Relaxed crystal structures

Cd2In2O5 (Ima2), relaxed in r2SCAN:
{"group": "Ima2", "cell": {"a": 14.933, "b": 5.725, "c": 5.775}, "sites": [["Cd", "8c", 0.1153, -0.0001, 0], ["In", "4a", 0, 0, 0.4661], ["In", "4b", 0.25, 0.5278, 0.0181], ["O", "4b", 0.25, 0.6344, 0.3663], ["O", "8c", 0.0455, 0.7359, 0.2233], ["O", "8c", 0.1379, 0.1367, 0.3944]]}

Sr2In2O5 (Pnma), relaxed in r2SCAN:
{"group": "Pnma", "cell": {"a": 5.853, "b": 15.902, "c": 6.04}, "sites": [["Sr", "8d", 0.0238, 0.108, 0.4786], ["In", "4a", 0, 0, 0], ["In", "4c", 0.047, 0.25, 0.9399], ["O", "4c", 0.4022, 0.25, 0.8795], ["O", "8d", 0.0393, 0.6385, 0.9198], ["O", "8d", 0.2314, 0.518, 0.2697]]}
